RaMn2Bi2 (I4/mmm)

The starting structure is a guess, made by putting other elements into another crystal's structure, with its cell estimated from like compounds, by learned potentials and a fit to DFT's volumes.

Method
VASP relaxed the cell in PBEsol, with PBE PAW potentials (Mn_pv, Bi_d, Ra_sv), a 500 eV cutoff, Gaussian smearing of 0.1 eV. That geometry also served for the hybrid HSE06 (VASP).

Computing times, on virtual CPUs of a shared Intel Xeon server
Method | k-points | One run
PBEsol (VASP) | 9×9×9 | 2.5 min on 8 CPUs
MS-PBEl (VASP) | 9×9×9 | 8.4 min on 4 CPUs
HSE06 (VASP) | 8×8×8 | 2.4 h on 16 CPUs
One run is the wall time to compute the 5-atom cell from scratch, at fixed geometry with those k-points, plus any analysis of its bands, orbitals and charges, which differs between methods. HSE06 (VASP) takes its exact exchange from every second k-point along each axis.

The formation energy's elemental references include antiferromagnetic fcc Mn. The anisotropy is the energy with the spins across an axis, as a mean over such directions, less that with them along it. Here that axis is the crystal's main axis of symmetry. It is the spin-orbit part alone, with no dipolar or shape energy, for a perfectly ordered crystal at 0 K, from the magnetic force theorem on a finer k-mesh than the one listed (in the first method, 14×14×14). In tests on 17 metals, PBEsol gave the measured sign for 16, but came within a factor of two for only 10. HSE06 tends to make a metal's bands too wide and its moments too large, so a GGA is often nearer to measurement. Bulk RaMn2Bi2 was computed with parallel spins. At its relaxed geometry under PBEsol, the lower of two antiparallel starts ends about 220 meV per magnetic atom lower, so the moment, gap and stability given are not the ground state's.

Structure
The crystal is tetragonal (I4/mmm). Its primitive cell in POSCAR format:
RaMn2Bi2
1.0
0 -4.6151 0
-4.6151 0 0
2.3075 -2.3075 -6.6846
Mn Bi Ra
2 2 1
Direct
0.75 0.75 0.5
0.25 0.25 0.5
0.365 0.635 0.2701
0.635 0.365 0.7299
0 0 0

Properties
Property | Method and value
Formation energy (eV/atom) | PBEsol gives −0.005
Spin moment per atom (μB) | PBEsol gives 1.62, HSE06 gives 1.93
Volume per atom (Å³) | PBEsol gives 28.47
Magnetocrystalline anisotropy (positive for an easy axis), in meV/atom | PBEsol gives 1.312

It has no band gap in PBEsol, and the states at the Fermi level are mainly Mn d. It has none in HSE06 either. With levels on about a quarter more k-points along each axis than its usual fine mesh, PBEsol gives a magnetocrystalline anisotropy (positive for an easy axis) of 1.161 meV/atom.